Relaxed crystal structures

FeB (I41/amd), relaxed in r2SCAN:
{"group": "I4_1/amd", "origin": 2, "cell": {"a": 2.919, "c": 15.321}, "sites": [["Fe", "8e", 0, 0.25, 0.1764], ["B", "8e", 0, 0.25, 0.0328]]}

MnFeB2 (I41md), relaxed in r2SCAN:
{"group": "I4_1md", "cell": {"a": 2.937, "c": 15.265}, "sites": [["Fe", "4a", 0, 0, 0.1764], ["Mn", "4a", 0, 0, 0.5733], ["B", "4a", 0, 0, 0.0325], ["B", "4a", 0, 0, 0.7163]]}

Mn2Fe3B2 (I41/amd), relaxed in r2SCAN:
{"group": "I4_1/amd", "origin": 2, "cell": {"a": 2.901, "c": 32.566}, "sites": [["B", "8e", 0, 0.25, 0.9844], ["Mn", "8e", 0, 0.25, 0.4647], ["Fe", "8e", 0, 0.25, 0.9174], ["Fe", "4b", 0, 0.25, 0.375]]}

Mn2FeB2 (I-4m2), relaxed in r2SCAN:
{"group": "I-4m2", "cell": {"a": 2.931, "c": 21.068}, "sites": [["Mn", "4f", 0, 0.5, 0.0385], ["Mn", "4e", 0, 0, 0.1455], ["Fe", "4e", 0, 0, 0.2814], ["B", "4f", 0, 0.5, 0.9336], ["B", "4e", 0, 0, 0.3845]]}

Mn3Fe2B2 (I41/amd), relaxed in r2SCAN:
{"group": "I4_1/amd", "origin": 2, "cell": {"a": 2.932, "c": 32.555}, "sites": [["B", "8e", 0, 0.25, 0.9846], ["Mn", "8e", 0, 0.25, 0.4645], ["Fe", "8e", 0, 0.25, 0.9178], ["Mn", "4b", 0, 0.25, 0.375]]}

Mn4Fe8AlB4 (P-4m2), relaxed in r2SCAN:
{"group": "P-4m2", "cell": {"a": 2.943, "c": 20.167}, "sites": [["Mn", "2g", 0, 0.5, 0.0402], ["Mn", "2e", 0, 0, 0.1517], ["B", "2g", 0, 0.5, 0.9308], ["B", "2f", 0.5, 0.5, 0.1204], ["Fe", "2f", 0.5, 0.5, 0.2279], ["Fe", "2e", 0, 0, 0.2942], ["Fe", "2f", 0.5, 0.5, 0.3643], ["Fe", "2e", 0, 0, 0.4281], ["Al", "1c", 0.5, 0.5, 0.5]]}

Mn4Fe10AlB4 (P-4m2), relaxed in r2SCAN:
{"group": "P-4m2", "cell": {"a": 2.936, "c": 22.999}, "sites": [["Mn", "2g", 0, 0.5, 0.0353], ["Mn", "2e", 0, 0, 0.133], ["B", "2g", 0, 0.5, 0.9393], ["B", "2f", 0.5, 0.5, 0.1057], ["Fe", "2f", 0.5, 0.5, 0.2002], ["Fe", "2e", 0, 0, 0.2591], ["Fe", "2f", 0.5, 0.5, 0.3197], ["Fe", "2e", 0, 0, 0.3807], ["Fe", "2f", 0.5, 0.5, 0.437], ["Al", "1d", 0, 0, 0.5]]}

Mn4Fe10AlB4 (P-42m), relaxed in r2SCAN:
{"group": "P-42m", "cell": {"a": 4.116, "c": 23.339}, "sites": [["Mn", "4n", 0.2502, 0.2502, 0.0348], ["B", "4n", 0.2499, 0.2499, 0.94], ["B", "4m", 0, 0.5, 0.1046], ["Mn", "2g", 0, 0, 0.1314], ["Mn", "2h", 0.5, 0.5, 0.1317], ["Fe", "4m", 0, 0.5, 0.1979], ["Fe", "2g", 0, 0, 0.2573], ["Fe", "2h", 0.5, 0.5, 0.2563], ["Fe", "4m", 0, 0.5, 0.316], ["Al", "2g", 0, 0, 0.3784], ["Fe", "2h", 0.5, 0.5, 0.3784], ["Fe", "4m", 0, 0.5, 0.441], ["Fe", "1c", 0, 0, 0.5], ["Fe", "1b", 0.5, 0.5, 0.5]]}

Mn4Fe10AlB4 (P-4m2), relaxed in r2SCAN:
{"group": "P-4m2", "cell": {"a": 2.87, "c": 23.637}, "sites": [["Al", "1a", 0, 0, 0], ["Mn", "2f", 0.5, 0.5, 0.0665], ["B", "2e", 0, 0, 0.0946], ["B", "2g", 0, 0.5, 0.8631], ["Mn", "2g", 0, 0.5, 0.1633], ["Fe", "2g", 0, 0.5, 0.7705], ["Fe", "2g", 0, 0.5, 0.2884], ["Fe", "2g", 0, 0.5, 0.651], ["Fe", "2g", 0, 0.5, 0.4094], ["Fe", "2g", 0, 0.5, 0.5301]]}

Mn4Fe3B4 (P-4m2), relaxed in r2SCAN:
{"group": "P-4m2", "cell": {"a": 2.925, "c": 11.927}, "sites": [["Mn", "2g", 0, 0.5, 0.068], ["Mn", "2e", 0, 0, 0.257], ["B", "2g", 0, 0.5, 0.8828], ["B", "2f", 0.5, 0.5, 0.2038], ["Fe", "2f", 0.5, 0.5, 0.3855], ["Fe", "1d", 0, 0, 0.5]]}

Mn2FeB2 (Pmmn), relaxed in r2SCAN:
{"group": "Pmmn", "origin": 1, "cell": {"a": 2.934, "b": 2.923, "c": 10.522}, "sites": [["Mn", "2b", 0, 0.5, 0.077], ["Mn", "2a", 0, 0, 0.2907], ["Fe", "2a", 0, 0, 0.5628], ["B", "2b", 0, 0.5, 0.8673], ["B", "2a", 0, 0, 0.769]]}

Mn2FeB2 (Cmmm), relaxed in r2SCAN:
{"group": "Cmmm", "cell": {"a": 7.785, "b": 7.849, "c": 2.926}, "sites": [["Mn", "4e", 0.25, 0.25, 0], ["Mn", "4h", 0.1732, 0, 0.5], ["Fe", "4j", 0, 0.3265, 0.5], ["B", "4g", 0.3838, 0, 0], ["B", "4i", 0, 0.1161, 0]]}
